Relaxed surfaces of YCo4B (P6/mmm)

Miller indices refer to the conventional cell with roughly a = 5.0 Å, c = 6.9 Å. A slab's termination, or an adsorbate's site, needn't be the most stable one. Unless it was free, the lattice is the bulk crystal's, which may come from another functional.

A (10-10) slab (6 B, 24 Co and 6 Y atoms, net moment 30.6 μB), relaxed in r2SCAN with the first 12 atoms held:
36
Lattice="5.0176 0 0 0 6.7556 0 0 0 26.8876" pbc="T T F"
Co 0 0 11.995
B 0 3.378 11.995
Co 1.254 1.928 12.72
Co 3.763 1.928 12.72
Co 1.254 4.828 12.72
Co 3.763 4.828 12.72
Co 2.509 0 13.444
B 2.509 3.378 13.444
Y 0 0 14.892
Co 2.509 1.928 14.892
Y 0 3.378 14.892
Co 2.509 4.828 14.892
B 2.509 3.378 7.675
Co 2.509 0 7.862
Co 1.242 2.019 8.301
Co 3.775 2.019 8.301
Co 1.242 4.737 8.301
Co 3.775 4.737 8.301
Co 0 0 8.865
B 0 3.378 9.13
Y 2.509 0 10.533
Co 0 1.911 10.53
Co 0 4.845 10.53
Y 2.509 3.378 10.569
B 2.509 3.378 16.35
Co 2.509 0 16.353
Co 1.263 1.964 17.111
Co 3.755 1.964 17.111
Co 1.263 4.792 17.111
Co 3.755 4.792 17.111
Co 0 0 17.644
B 0 3.378 18.021
Y 2.509 0 19.118
Co 0 1.712 19.208
Co 0 5.043 19.208
Y 2.509 3.378 19.27

A (0001) slab (4 B, 16 Co and 4 Y atoms, net moment 19.4 μB), relaxed in r2SCAN with the first 9 atoms held:
24
Lattice="5.0176 0 0 -2.5088 4.3453 0 0 0 26.8831" pbc="T T F"
Y 0 0 11.028
B 2.509 1.448 11.028
B 0 2.897 11.028
Co 2.509 0 12.478
Co -1.254 2.173 12.478
Co 1.254 2.173 12.478
Y 0 0 14.406
Co 2.509 1.448 14.406
Co 0 2.897 14.406
Y 0 0 7.663
Co 2.509 1.448 7.724
Co 0 2.897 7.724
Co 2.509 0 9.591
Co -1.254 2.173 9.591
Co 1.254 2.173 9.591
Co 2.509 0 16.322
Co -1.254 2.173 16.322
Co 1.254 2.173 16.322
B 2.509 1.448 17.797
B 0 2.897 17.797
Y 0 0 17.872
Co 2.509 0 19.177
Co -1.254 2.173 19.177
Co 1.254 2.173 19.177

A (11-22) slab (12 B, 48 Co and 12 Y atoms, net moment 60.2 μB), relaxed in r2SCAN:
72
Lattice="8.4151 0 0 0 8.6907 0 0 0 27.099" pbc="T T F"
Co 0.192 0 7.766
Y 5.484 0 8.45
Y 0.931 4.345 8.37
B 1.2 1.515 8.464
Co 3.158 2.251 8.512
Co 3.158 6.44 8.512
B 1.2 7.176 8.464
Co 5.395 3.061 8.638
Co 5.395 5.63 8.638
Co 7.71 2.095 8.713
Co 7.71 6.595 8.713
Co 2.378 0 9.159
Co 6.97 4.345 9.774
Co 1.637 2.217 10.331
Co 1.637 6.473 10.331
Y 8.177 0 10.503
Co 3.937 1.311 10.467
B 8.127 2.882 10.518
B 8.127 5.809 10.518
Co 3.937 7.38 10.467
Y 3.825 4.345 10.594
Co 6.182 2.179 10.677
Co 6.182 6.512 10.677
Co 0.857 4.345 11.346
Co 5.535 0 11.651
Co 0.151 2.177 12.392
Co 0.151 6.514 12.392
Y 2.463 0 12.541
B 6.644 1.458 12.553
Co 2.41 2.892 12.555
Y 6.611 4.345 12.572
Co 2.41 5.799 12.555
B 6.644 7.233 12.553
Co 4.712 2.162 12.689
Co 4.712 6.529 12.689
Co 7.817 0 13.375
Co 3.965 4.345 13.724
Co 7.071 2.184 14.41
Co 7.071 6.507 14.41
Y 5.172 0 14.527
Co 0.957 1.454 14.544
B 5.138 2.888 14.546
B 5.138 5.803 14.546
Co 0.957 7.237 14.544
Y 0.904 4.345 14.558
Co 3.216 2.169 14.707
Co 3.216 6.522 14.707
Co 6.248 4.345 15.448
Co 2.511 0 15.753
Co 5.6 2.166 16.422
Co 5.6 6.524 16.422
Y 7.957 0 16.505
B 3.656 1.463 16.581
Co 7.846 3.034 16.632
Y 3.605 4.345 16.596
Co 7.846 5.656 16.632
B 3.656 7.228 16.581
Co 1.73 2.128 16.768
Co 1.73 6.563 16.768
Co 4.812 0 17.325
Co 0.989 4.345 17.94
Co 4.072 2.25 18.386
Co 4.072 6.441 18.386
Co 6.387 1.284 18.461
Co 6.387 7.406 18.461
Co 0.21 2.095 18.587
B 2.167 2.83 18.635
Y 6.298 4.345 18.649
B 2.167 5.86 18.635
Co 0.21 6.596 18.587
Y 2.436 0 18.729
Co 3.175 4.345 19.333

A (10-11) slab (6 B, 24 Co and 6 Y atoms, net moment 30.4 μB), relaxed in r2SCAN with the first 14 atoms held:
36
Lattice="5.0176 0 0 2.5088 8.0324 0 0 0 25.6547" pbc="T T F"
Co 2.509 4.898 10.696
Y 2.509 0.49 11.305
Co 5.018 4.115 11.914
Co 5.018 1.709 12.089
Co 3.763 6.128 12.348
Co 6.272 6.128 12.348
B 2.509 7.739 12.523
Y 2.509 3.331 13.132
B 5.018 6.955 13.741
Co 1.254 0.534 13.916
Co 3.763 0.534 13.916
Co 5.018 4.953 14.175
Co 5.018 2.547 14.35
Y 2.509 6.172 14.959
Y 5.018 2.583 7.674
Co 2.509 6.469 8.446
Co 2.509 4.118 8.505
Co 1.291 0.471 8.747
Co 3.727 0.471 8.747
B 2.509 2.053 8.798
Y 5.018 5.707 9.419
B 5.018 1.25 10.077
Co 1.233 2.901 10.205
Co 3.784 2.901 10.205
Co 2.509 7.303 10.546
Co 2.509 1.78 15.599
Co 5.018 7.372 15.718
Co 1.218 3.784 16.125
Co 3.8 3.784 16.125
B 5.018 5.392 16.133
Y 5.018 1.003 16.898
B 2.509 4.58 17.434
Co 3.751 6.101 17.506
Co 6.284 6.101 17.506
Co 2.509 0.195 17.821
Co 2.509 2.533 17.757

A (20-21) slab (12 B, 48 Co and 12 Y atoms, net moment 60.8 μB), relaxed in r2SCAN with the first 26 atoms held:
72
Lattice="5.0176 0 0 2.5088 14.1927 0 0 0 27.3653" pbc="T T F"
Y 2.509 5.101 11.442
B 5.018 1.442 11.787
Co 5.018 6.936 12.032
Co 3.763 14.033 12.032
Co 6.272 14.033 12.032
Co 5.018 11.975 12.131
Y 2.509 8.316 12.476
Co 5.018 4.657 12.821
Co 1.254 2.6 12.92
Co 3.763 2.6 12.92
Co 5.018 9.696 12.92
B 2.509 0.998 13.166
Y 2.509 11.532 13.51
B 5.018 7.873 13.855
Co 1.254 6.271 14.101
Co 3.763 6.271 14.101
Co 5.018 13.367 14.101
Co 2.509 4.214 14.2
Y 5.018 0.555 14.544
Co 5.018 11.088 14.889
Co 2.509 1.935 14.988
Co 3.763 9.031 14.988
Co 6.272 9.031 14.988
B 2.509 7.429 15.234
Y 5.018 3.77 15.579
B 2.509 0.111 15.923
B 2.509 2.725 7.738
Co 1.251 1.258 7.924
Co 3.766 1.258 7.924
Co 2.509 8.167 8.011
Co 2.509 13.284 8.152
Y 5.018 9.571 8.293
Co 1.246 3.849 8.704
Co 3.771 3.849 8.704
Co 2.509 5.886 8.796
Co 2.509 11.05 8.797
B 5.018 2.309 9.059
Y 5.018 12.902 9.336
B 2.509 9.214 9.671
Co 5.018 5.572 9.87
Co 5.018 0.493 9.979
Co 3.769 7.593 9.961
Co 6.266 7.593 9.961
Y 2.509 1.901 10.416
Co 2.509 12.402 10.747
Co 5.018 3.29 10.847
Co 3.785 10.365 10.805
Co 6.25 10.365 10.805
B 5.018 8.751 11.092
Co 2.509 5.592 16.175
Co 3.774 12.701 16.213
Co 6.261 12.701 16.213
Co 2.509 10.646 16.258
Y 5.018 6.957 16.602
Co 2.509 3.338 16.987
Co 2.509 8.356 17.049
Co 1.281 1.246 17.085
Co 3.736 1.246 17.085
B 2.509 13.834 17.44
Y 5.018 10.125 17.673
B 2.509 6.526 17.966
Co 5.018 2.999 18.187
Co 2.509 11.941 18.183
Co 1.25 5.009 18.343
Co 3.767 5.009 18.343
Y 5.018 13.399 18.751
Co 2.509 9.743 18.896
Co 5.018 0.844 19.061
Co 3.766 7.583 19.103
Co 6.269 7.583 19.103
B 5.018 6.11 19.324
Y 2.509 2.754 19.568

A (11-20) slab (10 B, 40 Co and 10 Y atoms, net moment 51.2 μB), relaxed in r2SCAN with the first 24 atoms held:
60
Lattice="6.7556 0 0 0 8.6907 0 0 0 26.5895" pbc="T T F"
Co 1.928 2.173 11.413
Co 4.828 2.173 11.413
Co 1.928 6.518 11.413
Co 4.828 6.518 11.413
Y 0 0 12.668
Y 3.378 0 12.668
Co 0 2.897 12.668
B 3.378 2.897 12.668
Co 1.928 4.345 12.668
Co 4.828 4.345 12.668
Co 0 5.794 12.668
B 3.378 5.794 12.668
Co 1.928 2.173 13.922
Co 4.828 2.173 13.922
Co 1.928 6.518 13.922
Co 4.828 6.518 13.922
Co 1.928 0 15.176
Co 4.828 0 15.176
Co 0 1.448 15.176
B 3.378 1.448 15.176
Y 0 4.345 15.176
Y 3.378 4.345 15.176
Co 0 7.242 15.176
B 3.378 7.242 15.176
Y 3.378 0 7.748
B 3.378 2.907 7.732
Co 2.057 4.345 7.656
Co 4.698 4.345 7.656
B 3.378 5.784 7.732
Co 0 3.064 7.813
Co 0 5.627 7.813
Y 0 0 7.939
Co 1.94 2.138 8.808
Co 4.815 2.138 8.808
Co 1.94 6.553 8.808
Co 4.815 6.553 8.808
B 3.378 1.465 10.137
B 3.378 7.226 10.137
Co 1.953 0 10.157
Co 4.803 0 10.157
Co 0 1.476 10.21
Y 0 4.345 10.212
Y 3.378 4.345 10.163
Co 0 7.215 10.21
Co 1.931 2.14 16.483
Co 4.825 2.14 16.483
Co 1.931 6.551 16.483
Co 4.825 6.551 16.483
Y 0 0 17.584
Y 3.378 0 17.68
Co 0 3.042 17.743
Co 0 5.649 17.743
B 3.378 2.83 17.763
Co 2.021 4.345 17.759
Co 4.734 4.345 17.759
B 3.378 5.86 17.763
Co 1.88 2.253 18.927
Co 4.875 2.253 18.927
Co 1.88 6.438 18.927
Co 4.875 6.438 18.927

A (10-12) slab (8 B, 32 Co and 8 Y atoms, net moment 39.5 μB), relaxed in r2SCAN with the first 18 atoms held:
48
Lattice="5.0176 0 0 0 11.0075 0 0 0 25.5897" pbc="T T F"
Co 1.254 1.247 11.273
Co 3.763 1.247 11.273
Y 0 4.146 11.461
Y 2.509 9.65 11.461
Co 1.254 7.045 11.65
Co 3.763 7.045 11.65
Co 2.509 3.002 12.35
B 0 8.506 12.35
Co 0 10.54 12.606
Co 2.509 5.329 12.984
Co 0 1.859 13.239
B 2.509 7.363 13.239
Co 1.254 8.824 13.939
Co 3.763 8.824 13.939
Y 2.509 0.715 14.128
Y 0 6.219 14.128
Co 1.254 3.614 14.317
Co 3.763 3.614 14.317
Co 2.509 1.301 7.824
B 2.509 3.231 7.985
Co 0 8.763 8.084
Y 0 1.959 8.608
Co 1.251 4.677 8.673
Co 3.767 4.677 8.673
Y 2.509 7.595 8.815
Co 1.287 10.451 9.032
Co 3.73 10.451 9.032
Co 0 6.427 9.6
B 2.509 0.899 9.697
Co 2.509 2.951 9.959
Co 0 8.749 10.334
Co 2.509 5.296 10.54
B 0 10.791 10.559
B 2.509 5.078 15.03
Co 0 10.573 15.05
Co 2.509 7.12 15.256
Co 0 1.911 15.631
B 0 3.963 15.892
Co 2.509 9.442 15.989
Co 1.221 5.418 16.558
Co 3.796 5.418 16.558
Y 0 8.274 16.774
Co 1.258 0.184 16.916
Co 3.76 0.184 16.916
Y 2.509 2.903 16.981
Co 2.509 7.106 17.505
B 0 1.63 17.605
Co 0 3.56 17.766

A (11-21) slab (10 B, 40 Co and 10 Y atoms, net moment 50.8 μB), relaxed in r2SCAN with the first 21 atoms held:
60
Lattice="8.4151 0 0 3.9274 7.4424 0 0 0 26.8927" pbc="T T F"
Y 1.216 0.733 11.682
B 8.135 3.214 11.682
B 6.639 5.695 11.682
Co 8.551 5.156 12.187
Co 6.971 1.666 12.354
Co 4.727 5.388 12.354
Y 3.927 2.368 12.858
Co 10.847 4.849 12.858
Co 9.351 7.33 12.858
Co 9.299 3.07 13.363
Co 7.055 6.791 13.363
Co 11.647 7.023 13.53
B 8.135 1.522 14.034
Y 6.639 4.003 14.034
B 5.143 6.484 14.034
Co 1.632 0.984 14.539
Co 6.223 1.215 14.706
Co 3.979 4.937 14.706
Co 3.927 0.677 15.21
Co 2.432 3.158 15.21
Y 9.351 5.638 15.21
Co 8.546 2.501 7.674
Co 6.201 6.391 7.674
Y 5.316 3.206 8.238
Co 7.023 0.619 8.282
Co 3.825 5.923 8.282
Co 4.696 0.259 8.644
Co 2.42 4.033 8.644
Co 0.936 0.564 8.81
B 9.648 2.51 9.292
Y 8.158 4.919 9.279
B 6.723 7.361 9.292
Co 3.091 1.864 9.722
Co 7.71 2.162 9.955
Co 5.51 5.81 9.955
Co 5.402 1.566 10.473
Co 3.906 4.047 10.473
Y 10.874 6.557 10.598
Co 10.047 3.54 10.999
Co 7.82 7.233 10.999
Co 6.22 3.75 11.168
Co 8.559 2.633 15.702
Co 6.323 6.341 15.702
Co 4.701 2.835 15.939
B 6.636 2.288 16.396
B 5.12 4.802 16.396
Y 12.025 7.251 16.378
Co 7.066 4.26 16.818
Co 5.381 0.818 17.195
Co 3.235 4.378 17.195
Co 9.302 4.036 17.521
Co 7.91 6.343 17.521
Y 2.38 1.435 17.559
Co 7.838 2.121 18.003
Co 5.534 5.942 18.003
Co 10.221 6.163 18.278
B 6.69 0.654 18.64
B 3.701 5.612 18.64
Y 5.437 3.278 18.721
Co 0.008 0.005 19.132

A (21-30) slab (14 B, 56 Co and 14 Y atoms, net moment 71.5 μB), relaxed in r2SCAN with the first 32 atoms held:
84
Lattice="6.7556 0 0 0 13.2753 0 0 0 26.7967" pbc="T T F"
Co 0 11.379 11.482
B 3.378 11.379 11.482
Co 1.928 3.319 11.756
Co 4.828 3.319 11.756
Co 1.928 9.956 11.756
Co 4.828 9.956 11.756
Co 0 8.534 12.03
B 3.378 8.534 12.03
Y 0 5.689 12.577
Y 3.378 5.689 12.577
Co 1.928 12.327 12.577
Co 4.828 12.327 12.577
Co 0 2.845 13.125
B 3.378 2.845 13.125
Co 1.928 1.422 13.398
Co 4.828 1.422 13.398
Co 1.928 8.06 13.398
Co 4.828 8.06 13.398
Co 0 0 13.672
B 3.378 0 13.672
Co 1.928 3.793 14.22
Co 4.828 3.793 14.22
Y 0 10.431 14.22
Y 3.378 10.431 14.22
Co 0 7.586 14.767
B 3.378 7.586 14.767
Co 1.928 6.164 15.041
Co 4.828 6.164 15.041
Co 1.928 12.801 15.041
Co 4.828 12.801 15.041
Co 0 4.741 15.314
B 3.378 4.741 15.314
Co 1.736 11.557 7.685
Co 5.02 11.557 7.685
B 3.378 1.939 8.21
Co 2.072 0.533 8.407
Co 4.684 0.533 8.407
Co 0 1.764 8.46
Co 1.91 7.047 8.496
Co 4.845 7.047 8.496
B 3.378 12.251 8.634
Co 0 12.631 8.797
Co 2.007 2.883 9.229
Co 4.748 2.883 9.229
Y 3.378 9.475 9.31
Y 0 9.531 9.402
Co 0 6.504 9.8
B 3.378 6.668 9.761
Co 2.008 5.164 10.015
Co 4.747 5.164 10.015
Co 1.943 11.806 10.059
Co 4.813 11.806 10.059
Co 0 3.874 10.178
B 3.378 3.743 10.438
Y 3.378 0.925 10.938
Co 1.929 7.589 10.884
Co 4.827 7.589 10.884
Y 0 1.032 11.019
Y 0 1.87 15.811
Y 3.378 1.89 15.847
Co 1.959 8.508 15.9
Co 4.796 8.508 15.9
Co 0 12.335 16.351
B 3.378 12.33 16.416
Co 1.963 10.893 16.691
Co 4.793 10.893 16.691
Co 1.947 4.318 16.757
Co 4.808 4.318 16.757
Co 0 9.502 16.811
B 3.378 9.399 17.164
Y 0 6.581 17.39
Y 3.378 6.637 17.56
Co 1.952 13.248 17.59
Co 4.803 13.248 17.59
Co 0 3.581 17.892
B 3.378 3.768 17.971
Co 2.064 2.366 18.305
Co 4.692 2.366 18.305
Co 1.709 9.03 18.303
Co 5.047 9.03 18.303
Co 0 1.122 18.407
B 3.378 0.934 18.509
Y 0 11.491 18.87
Y 3.378 11.338 19.028

A (11-23) slab (14 B, 56 Co and 14 Y atoms, net moment 69.8 μB), relaxed in r2SCAN with the first 33 atoms held:
84
Lattice="8.6907 0 0 4.3453 10.1136 0 0 0 26.6747" pbc="T T F"
Co 1.448 2.646 11.243
Y 4.345 2.646 11.243
Co 7.242 2.646 11.243
Co 8.691 9.604 11.484
Co 2.173 4.867 11.84
Co 6.518 4.867 11.84
B 5.794 6.769 12.08
Y 8.691 6.769 12.08
B 11.588 6.769 12.08
Co 6.518 8.671 12.321
Co 10.863 8.671 12.321
Co 8.691 3.933 12.677
Co 2.897 0.779 12.918
Co 5.794 0.779 12.918
Y 8.691 0.779 12.918
Co 4.345 7.737 13.159
Co 2.173 3 13.515
Co 6.518 3 13.515
Y 4.345 4.902 13.756
B 7.242 4.902 13.756
B 10.139 4.902 13.756
Co 6.518 6.804 13.997
Co 10.863 6.804 13.997
Co 4.345 2.066 14.353
Co 5.794 9.025 14.594
Y 8.691 9.025 14.594
Co 11.588 9.025 14.594
Co 8.691 5.87 14.835
Co 2.173 1.133 15.191
Co 6.518 1.133 15.191
B 2.897 3.035 15.432
B 5.794 3.035 15.432
Y 8.691 3.035 15.432
Co 4.345 9.658 7.828
Y 4.345 6.469 7.952
Co 7.275 6.364 8.102
Co 10.107 6.364 8.102
Co 4.345 3.265 8.367
Y 4.345 0.157 8.503
Co 6.417 8.599 8.59
Co 10.964 8.599 8.59
B 1.524 0.41 8.695
B 7.167 0.41 8.695
Co 2.228 2.307 9.062
Co 6.462 2.307 9.062
Co 8.691 7.649 9.399
Y 8.691 4.396 9.54
Co 2.852 4.528 9.5
Co 5.838 4.528 9.5
Co 8.691 1.4 9.637
Co 6.494 6.741 10.183
Co 10.887 6.741 10.183
B 7.235 8.643 10.414
B 10.146 8.643 10.414
Y 4.345 8.705 10.432
Co 2.233 0.448 10.608
Co 6.458 0.448 10.608
Co 4.345 5.818 10.992
Co 2.186 4.96 15.682
Co 6.505 4.96 15.682
Co 8.691 0.187 16.04
Y 4.345 7.196 16.221
Co 7.279 7.143 16.287
Co 10.102 7.143 16.287
Co 4.345 3.993 16.463
Co 6.508 9.356 16.847
Co 10.874 9.356 16.847
B 1.449 1.171 17.094
B 7.242 1.171 17.094
Y 4.345 1.22 17.295
Co 2.131 3.073 17.351
Co 6.559 3.073 17.351
Co 3.072 5.363 17.85
Co 5.618 5.363 17.85
Co 8.691 8.394 17.862
Y 8.691 5.228 18.003
Co 8.691 2.089 18.132
Co 6.554 7.45 18.425
Co 10.827 7.45 18.425
B 7.205 9.352 18.748
B 10.177 9.352 18.748
Co 2.067 0.999 18.903
Co 6.623 0.999 18.903
Y 4.345 9.372 18.908

A (21-31) slab (14 B, 56 Co and 14 Y atoms, net moment 71.4 μB), relaxed in r2SCAN with the first 33 atoms held:
84
Lattice="8.4151 0 0 0.9357 10.9677 0 0 0 26.8138" pbc="T T F"
Co 6.223 4.818 11.297
Co 2.483 10.302 11.297
B 6.639 6.823 11.374
Y 6.919 0.128 11.64
B 8.135 4.4 11.906
Co 3.876 0.921 11.982
Co 8.551 6.405 11.982
Co 4.727 6.667 12.095
Co 0.936 8.672 12.172
Y 1.216 1.977 12.438
Co 2.432 6.249 12.704
Co 7.055 8.254 12.78
Co 6.971 3.032 12.893
Co 3.231 8.516 12.893
B 3.647 10.521 12.97
Y 3.927 3.826 13.236
B 5.143 8.098 13.502
Co 0.884 4.62 13.578
Co 5.559 10.104 13.578
Co 1.736 10.365 13.691
Co 5.423 1.403 13.768
Y 6.639 5.675 14.034
Co 7.855 9.948 14.3
Co 3.128 0.985 14.376
Co 7.719 1.247 14.489
Co 3.979 6.731 14.489
B 8.135 3.252 14.566
Y 0.936 7.524 14.832
B 1.216 0.829 15.098
Co 1.632 2.834 15.174
Co 6.307 8.318 15.174
Co 6.223 3.096 15.287
Co 2.432 5.101 15.364
Y 2.471 1.597 7.762
Co 8.265 2.868 8.215
Co 4.849 8.434 8.198
B 5.08 10.334 8.284
Y 5.384 3.659 8.623
Co 6.976 9.897 8.743
B 6.586 7.95 8.827
Co 2.496 4.473 8.889
Co 6.934 1.129 9.032
Co 3.245 10.167 8.972
Y 8.13 5.614 9.221
Co 4.606 0.876 9.452
Co 0.885 9.906 9.525
B 1.196 3.177 9.649
Co 5.493 6.556 9.672
Co 0.786 1.134 9.756
Y 2.52 7.443 10.072
B 2.721 0.671 10.304
Co 3.109 2.66 10.326
Co 7.878 8.152 10.3
Co 7.696 3 10.485
Co 3.908 4.942 10.656
Y 5.181 9.253 10.852
Co 5.411 2.532 11.116
Co 1.607 4.566 11.155
Y 3.628 9.374 15.619
Co 3.95 2.694 15.924
Co 8.553 4.658 16.01
B 5.083 6.975 16.13
Co 0.962 10.424 16.106
Co 4.771 4.99 16.171
Y 5.456 0.188 16.302
Co 2.374 1.081 16.793
B 6.632 4.464 16.753
Co 6.917 6.499 16.82
Co 3.237 6.816 16.977
Co 7.83 8.708 17.153
Y 8.15 2.088 17.257
Co 0.857 6.497 17.394
Co 5.457 3.082 17.681
Co 5.474 8.242 17.66
B 2.144 10.649 17.736
Co 1.783 8.654 17.801
Y 2.586 4.06 17.931
Co 7.771 4.794 18.315
B 3.605 8.188 18.28
Co 4.04 1.361 18.413
Co 3.975 10.087 18.359
Co 8.72 10.42 18.507
Co 6.302 10.223 18.798
Co 1.71 0.935 19.132
